Relaxed structures from a DFT study of interstitial H in amorphous In-Ga-Zn oxide (In:Ga:Zn = 2:2:1)

They can include metastable forms and reference structures, such as a clean host or a free molecule. Learned potentials proposed many of the starting structures, and made any amorphous part.

A periodic cell (Ga28HIn28O98Zn14, charge -1), relaxed in HSE06:
169
Lattice="12.8194 0 0 0 12.8194 0 0 0 12.8194" pbc="T T T"
Zn 3.702 11.775 0.08
O 4.966 2.515 0.399
O 3.506 9.824 0.535
O 10.842 2.138 0.592
O 7.98 7.807 0.618
In 1.429 9.754 0.628
Ga 12.058 5.211 0.729
O 0.578 6.48 0.674
O 10.74 6.538 0.747
O 5.373 12.621 0.772
O 12.279 9.364 0.863
Zn 9.057 9.462 0.986
Ga 6.655 11.32 1.149
In 0.389 0.114 1.199
O 2.545 4.028 1.183
O 8.5 4.195 1.151
In 2.57 6.204 1.32
O 11.296 11.898 1.374
In 9.544 0.254 1.612
O 2.127 11.78 1.608
In 8.934 6.143 1.71
Ga 11.668 7.828 1.699
O 3.046 1.502 1.923
O 8.368 11.338 1.891
O 6.927 1.577 1.987
O 5.879 9.982 2.027
Ga 5.066 1.366 2.093
O 4.903 7.543 2.205
O 2.209 8.379 2.165
Ga 4.125 9.214 2.231
O 12.031 4.269 2.257
Zn 6.78 8.229 2.316
Ga 11.35 2.565 2.489
O 10.255 8.871 2.455
O 12.743 1.369 2.709
In 7.495 3.317 2.819
H 7.659 6.789 2.825
Ga 2.972 3.348 2.859
Zn 11.352 10.526 2.898
O 9.696 1.74 2.991
Ga 2.864 12.752 2.978
O 4.781 2.853 3.33
O 3.125 5.497 3.276
O 12.562 7.308 3.254
O 4.648 12.751 3.375
O 10.09 6.111 3.451
Zn 5.035 6.158 3.529
O 6.533 5.022 3.553
Ga 1.048 8.532 3.61
O 0.317 10.211 3.778
O 7.815 8.988 3.948
Zn 8.31 10.85 3.872
O 3.892 10.069 3.953
In 11.862 5.277 4.19
In 9.66 7.907 4.335
O 10.165 11.054 4.333
O 2.158 2.837 4.431
O 1.846 12.761 4.447
O 11.544 2.981 4.483
O 8.645 3.868 4.457
O 6.927 11.86 4.722
In 0.434 1.633 4.785
Ga 5.108 11.44 4.793
Ga 2.387 6.131 4.874
Ga 7.675 5.346 5.004
O 2.154 7.978 4.984
In 9.691 2.263 5.127
Ga 0.799 11.415 5.101
In 4.968 2.017 5.168
O 5.177 7.347 5.165
O 0.858 5.276 5.29
Ga 3.975 8.784 5.346
O 12.288 12.661 5.451
O 8.277 6.928 5.646
O 6.987 1.938 5.682
Ga 10.649 11.97 5.841
O 4.693 0.072 5.946
O 9.296 0.399 5.937
O 10.979 8.366 5.876
In 6.945 8.572 5.85
Ga 7.423 0.181 6.047
O 11.041 5.438 6.113
O 5.301 9.967 6.12
O 3.45 5.375 6.163
In 2.09 3.739 6.395
O 6.629 4.789 6.423
O 1.44 10.541 6.577
O 0.274 2.676 6.739
O 3.879 2.526 6.839
O 8.325 9.885 6.777
Zn 11.537 3.832 6.992
Zn 7.563 3.293 7.075
In 5.159 6.058 7.075
O 3.429 8.358 7.111
Ga 10.028 9.347 7.107
O 9.587 3.034 7.185
O 10.997 10.896 7.31
O 1.905 0.456 7.376
Ga 3.738 0.553 7.42
In 11.571 6.88 7.405
Ga 1.705 8.866 7.373
O 6.365 7.642 7.789
O 7.043 12.658 7.786
O 0.346 7.961 8.224
Ga 1.843 11.57 8.216
Zn 0.362 1.364 8.284
Zn 7.816 10.934 8.34
O 11.297 0.77 8.355
O 9.966 7.963 8.387
In 4.84 9.133 8.418
O 2.309 4.075 8.467
O 3.712 11.725 8.533
O 11.959 4.962 8.696
Zn 8.059 7.133 8.731
O 6.836 2.878 8.841
In 9.778 1.943 8.916
In 4.187 3.225 8.916
O 4.609 1.226 8.98
O 1.932 9.837 8.992
O 5.192 5.06 9.064
Ga 6.731 1.018 9.185
O 6.313 10.197 9.305
In 11.34 11.728 9.272
O 0.617 12.278 9.438
Ga 0.779 4.332 9.464
O 8.571 5.285 9.45
O 9.335 10.762 9.587
O 3.934 7.754 9.763
O 8.469 0.767 9.886
O 0.333 2.594 9.907
Ga 0.603 9.023 9.918
Ga 7.018 4.44 10.03
Ga 4.277 12.478 10.172
In 10.566 5.247 10.299
O 11.908 9.922 10.34
O 1.466 5.66 10.492
In 3.547 5.794 10.452
O 8.226 7.884 10.533
In 10.081 8.788 10.474
O 6.041 0.137 10.69
O 10.137 3.098 10.655
O 11.388 7.103 10.739
O 3.838 3.699 11.059
Ga 6.108 10.266 11.099
O 4.324 10.829 11.136
Zn 1.264 12.807 11.131
In 8.935 12.018 11.246
O 11.017 12.469 11.325
O 3.156 0.409 11.526
O 7.138 3.114 11.508
O 6.441 5.642 11.505
O 1.449 8.579 11.518
In 12.02 2.406 11.637
Zn 0.364 6.811 11.562
In 3.692 8.581 11.638
Ga 7.079 7.368 11.846
O 11.923 4.496 11.894
O 5.777 8.632 11.852
O 9.934 10.081 12.233
O 7.311 11.027 12.224
Zn 5.472 4.145 12.283
In 6.44 1.242 12.396
O 3.587 6.597 12.409
Ga 11.578 10.925 12.404
O 0.563 11.443 12.403
O 0.9 1.5 12.488
In 9.038 2.876 12.465
In 2.893 2.416 12.63
O 8.498 0.792 12.688

A periodic cell (Ga28HIn28O98Zn14, charge -1), relaxed in r2SCAN:
169
Lattice="12.8194 0 0 0 12.8194 0 0 0 12.8194" pbc="T T T"
Zn 5.914 4.353 0.119
Zn 3.692 11.777 0.102
O 4.944 2.51 0.318
O 10.862 2.093 0.575
O 3.516 9.832 0.6
Ga 11.918 5.183 0.666
O 0.388 6.54 0.683
In 1.433 9.783 0.691
O 10.608 6.513 0.795
O 5.363 12.62 0.763
O 7.864 7.708 0.853
O 12.269 9.371 0.858
Zn 9.018 9.422 1.026
O 2.326 3.98 1.125
O 8.44 4.176 1.084
In 0.377 0.132 1.173
Ga 6.636 11.33 1.175
In 2.369 6.123 1.27
O 11.311 11.88 1.398
In 9.527 0.24 1.549
Ga 11.686 7.791 1.62
O 2.15 11.824 1.629
In 8.858 6.06 1.84
O 3.101 1.562 1.919
O 6.963 1.619 1.922
O 8.363 11.306 1.914
Ga 5.096 1.4 2.002
Zn 5.31 5.733 2.114
O 5.821 10.057 2.133
O 11.884 4.311 2.234
O 2.179 8.32 2.171
Ga 4.089 9.218 2.293
Zn 6.769 8.337 2.427
O 10.268 8.83 2.435
Ga 11.386 2.537 2.472
O 4.971 7.594 2.582
O 0.061 1.457 2.676
Ga 3.014 3.397 2.782
In 7.182 3.492 2.759
Zn 11.362 10.511 2.861
Ga 2.854 0.021 2.991
O 9.858 1.568 3.021
O 3.265 5.407 3.088
O 7.139 5.74 3.179
O 4.949 2.994 3.261
O 12.449 7.3 3.29
O 4.649 0.085 3.439
Ga 1.025 8.453 3.64
O 9.864 6.109 3.683
O 0.32 10.152 3.778
O 7.851 8.913 3.931
Zn 8.304 10.824 3.869
O 3.835 10.121 4.008
In 11.889 5.272 4.17
H 5.206 7.288 4.159
O 8.522 3.776 4.319
O 2.385 2.701 4.408
In 9.857 8.097 4.423
O 10.166 10.78 4.414
O 11.564 3.004 4.457
O 1.842 12.731 4.472
Ga 2.616 6.071 4.708
O 6.9 11.794 4.699
In 0.461 1.613 4.778
Ga 5.082 11.42 4.808
Ga 8.129 5.541 4.862
O 2.243 7.897 4.911
In 4.796 1.9 5.041
In 9.667 2.228 5.03
O 1.033 5.204 5.027
Ga 0.782 11.373 5.1
O 5.197 7.442 5.151
Ga 3.913 8.844 5.414
O 12.234 12.612 5.366
O 6.85 1.885 5.641
O 8.495 7.085 5.809
Ga 10.608 11.906 5.822
O 9.252 0.338 5.862
In 7.019 8.595 5.909
Ga 7.371 0.161 6.011
O 11.143 8.416 6.031
O 4.636 12.812 5.972
O 6.836 4.886 6.118
O 3.595 5.309 6.052
O 11.178 5.453 6.108
O 5.315 9.937 6.179
In 2.106 3.756 6.304
O 1.428 10.525 6.606
O 0.293 2.664 6.68
O 3.85 2.485 6.832
O 8.385 9.933 6.793
Zn 7.506 3.304 6.879
O 9.614 3.063 7.027
Zn 11.531 3.784 6.967
In 5.308 5.889 7.013
O 3.381 8.347 7.145
Ga 10.067 9.359 7.218
O 1.889 0.478 7.404
Ga 3.744 0.557 7.447
O 11.006 10.945 7.362
In 11.572 6.86 7.512
Ga 1.678 8.878 7.484
O 6.981 12.574 7.737
O 6.372 7.561 7.784
Ga 1.819 11.596 8.236
Zn 0.334 1.415 8.283
O 2.241 4.214 8.337
O 11.248 0.907 8.444
O 0.329 7.988 8.358
In 4.867 9.031 8.443
Zn 7.818 10.939 8.373
O 9.935 7.954 8.469
O 3.698 11.748 8.554
O 11.954 4.974 8.713
In 9.573 2.027 8.832
O 7.251 2.775 8.76
Zn 8.033 7.119 8.828
In 3.991 3.2 8.898
O 4.708 1.252 8.977
O 5.324 4.853 8.975
Ga 6.739 0.962 9.127
O 1.94 9.876 9.072
O 6.361 10.083 9.343
In 11.281 11.822 9.299
O 0.569 12.293 9.443
Ga 0.818 4.401 9.49
O 8.54 5.287 9.486
O 9.334 10.691 9.608
O 8.484 0.609 9.81
O 4.004 7.667 9.826
O 0.418 2.634 9.884
Ga 6.977 4.372 10.014
Ga 0.585 9.088 10.003
Ga 4.299 12.44 10.181
In 10.527 5.223 10.312
O 11.883 9.969 10.44
In 10.064 8.771 10.538
O 10.11 3.058 10.618
O 1.548 5.673 10.57
O 6.078 0.039 10.661
In 3.733 5.729 10.651
O 8.205 7.841 10.677
O 11.374 7.088 10.788
O 3.618 3.631 10.921
Ga 6.115 10.197 11.136
O 4.323 10.768 11.143
Zn 1.285 12.787 11.116
In 8.901 11.966 11.263
O 6.269 5.659 11.434
O 10.999 12.475 11.377
O 3.174 0.369 11.512
In 11.993 2.325 11.536
O 7.129 3.161 11.521
Zn 0.368 6.815 11.519
O 1.441 8.597 11.579
In 3.654 8.616 11.644
O 11.904 4.451 11.851
Ga 7.011 7.303 11.945
O 5.754 8.613 12.001
In 6.4 1.268 12.311
O 9.906 10.063 12.293
O 7.308 10.948 12.279
O 0.892 1.472 12.432
Ga 11.591 10.889 12.382
O 0.584 11.436 12.407
In 2.88 2.453 12.542
In 9.049 2.843 12.452
O 3.562 6.68 12.537
O 8.463 0.764 12.638

A periodic cell (Ga28HIn28O98Zn14, charge -1), relaxed in HSE06:
169
Lattice="12.8194 0 0 0 12.8194 0 0 0 12.8194" pbc="T T T"
Zn 5.89 4.341 0.104
Zn 3.702 11.78 0.103
O 4.922 2.483 0.293
O 10.88 2.107 0.555
O 3.509 9.825 0.593
Ga 11.919 5.198 0.686
O 0.407 6.529 0.685
In 1.435 9.78 0.68
O 10.627 6.531 0.824
O 5.375 12.614 0.775
O 7.872 7.692 0.854
O 12.284 9.365 0.87
Zn 9.047 9.4 1.041
O 2.343 3.972 1.119
O 8.522 4.164 1.099
In 0.382 0.132 1.166
Ga 6.644 11.319 1.16
In 2.37 6.107 1.272
O 11.321 11.873 1.402
In 9.552 0.217 1.549
Ga 11.702 7.801 1.648
O 2.148 11.832 1.626
In 8.875 6.054 1.837
O 3.094 1.559 1.924
O 6.931 1.655 1.895
O 8.363 11.304 1.907
Ga 5.076 1.411 2.002
Zn 5.315 5.726 2.124
O 5.827 10.033 2.092
O 11.903 4.308 2.24
O 2.183 8.339 2.17
Ga 4.091 9.212 2.288
Zn 6.768 8.323 2.429
Ga 11.379 2.538 2.457
O 10.289 8.833 2.467
O 4.968 7.589 2.59
O 0.032 1.436 2.669
In 7.19 3.513 2.711
Ga 3.004 3.39 2.787
Zn 11.373 10.518 2.893
Ga 2.857 0.02 2.994
O 9.849 1.573 2.993
O 3.231 5.408 3.09
O 7.16 5.746 3.171
O 4.922 2.981 3.281
O 12.484 7.294 3.291
O 4.647 0.093 3.447
Ga 1.044 8.463 3.643
O 9.879 6.096 3.675
O 0.327 10.151 3.805
O 7.857 8.908 3.933
Zn 8.301 10.821 3.868
O 3.861 10.118 4.004
In 11.905 5.271 4.171
H 5.207 7.288 4.16
O 8.491 3.757 4.305
O 2.315 2.726 4.39
O 11.545 3.001 4.447
In 9.84 8.064 4.423
O 10.161 10.828 4.412
O 1.83 12.74 4.46
Ga 2.612 6.072 4.718
O 6.905 11.802 4.711
In 0.444 1.62 4.763
Ga 5.092 11.418 4.825
Ga 8.112 5.52 4.851
O 2.264 7.9 4.906
In 4.833 1.882 5.049
In 9.657 2.233 5.007
O 1.03 5.222 5.054
O 5.205 7.433 5.148
Ga 0.788 11.388 5.11
Ga 3.933 8.841 5.41
O 12.242 12.623 5.379
O 6.853 1.874 5.669
O 9.259 0.358 5.847
O 8.477 7.065 5.786
Ga 10.614 11.927 5.826
In 7.02 8.579 5.901
Ga 7.39 0.158 6.025
O 11.112 8.42 6.017
O 4.628 12.807 5.981
O 6.845 4.867 6.122
O 3.593 5.315 6.061
O 11.198 5.475 6.101
O 5.337 9.922 6.158
In 2.102 3.748 6.289
O 1.421 10.547 6.619
O 0.282 2.673 6.666
O 3.848 2.488 6.804
O 8.366 9.901 6.807
Zn 7.527 3.293 6.894
O 9.62 3.039 7.029
Zn 11.517 3.796 6.951
In 5.32 5.851 7.005
O 3.386 8.381 7.146
Ga 10.058 9.365 7.212
O 1.881 0.497 7.415
Ga 3.734 0.574 7.449
O 10.976 10.955 7.365
In 11.583 6.88 7.498
Ga 1.688 8.908 7.489
O 6.374 7.522 7.774
O 7.016 12.587 7.755
Ga 1.813 11.619 8.245
Zn 0.308 1.422 8.273
O 2.238 4.194 8.321
O 0.335 8.004 8.338
Zn 7.798 10.918 8.378
O 11.231 0.892 8.461
O 9.952 7.956 8.46
In 4.889 8.946 8.456
O 3.673 11.798 8.577
O 11.944 4.995 8.702
O 7.269 2.781 8.78
Zn 8.056 7.105 8.827
In 9.58 2.027 8.853
In 3.993 3.209 8.887
O 4.718 1.281 8.961
O 5.331 4.838 8.969
Ga 6.743 0.975 9.138
O 1.935 9.894 9.074
O 6.326 10.068 9.335
In 11.273 11.813 9.307
O 0.553 12.293 9.445
Ga 0.807 4.406 9.453
O 8.553 5.282 9.499
O 9.323 10.691 9.617
O 8.482 0.631 9.842
O 3.987 7.645 9.843
O 0.39 2.656 9.877
Ga 6.988 4.371 10.03
Ga 0.588 9.097 9.996
Ga 4.296 12.457 10.192
In 10.533 5.229 10.303
O 11.879 9.957 10.429
O 1.517 5.685 10.531
In 10.064 8.771 10.534
O 10.125 3.071 10.627
In 3.664 5.724 10.649
O 6.062 0.079 10.67
O 8.21 7.846 10.667
O 11.354 7.086 10.793
O 3.584 3.641 10.905
Ga 6.106 10.195 11.13
Zn 1.271 12.78 11.121
O 4.328 10.778 11.152
In 8.9 11.969 11.262
O 6.308 5.651 11.435
O 10.979 12.429 11.382
O 3.159 0.37 11.512
O 7.142 3.153 11.542
Zn 0.352 6.815 11.524
In 12.021 2.391 11.556
O 1.443 8.597 11.567
In 3.66 8.606 11.655
O 11.894 4.487 11.865
Ga 7.026 7.299 11.937
O 5.759 8.6 11.974
In 6.415 1.265 12.338
O 9.914 10.029 12.299
O 7.302 10.963 12.253
O 0.889 1.478 12.43
In 9.06 2.829 12.45
Ga 11.583 10.876 12.389
O 0.574 11.43 12.417
In 2.879 2.451 12.536
O 3.536 6.67 12.527
O 8.476 0.758 12.663
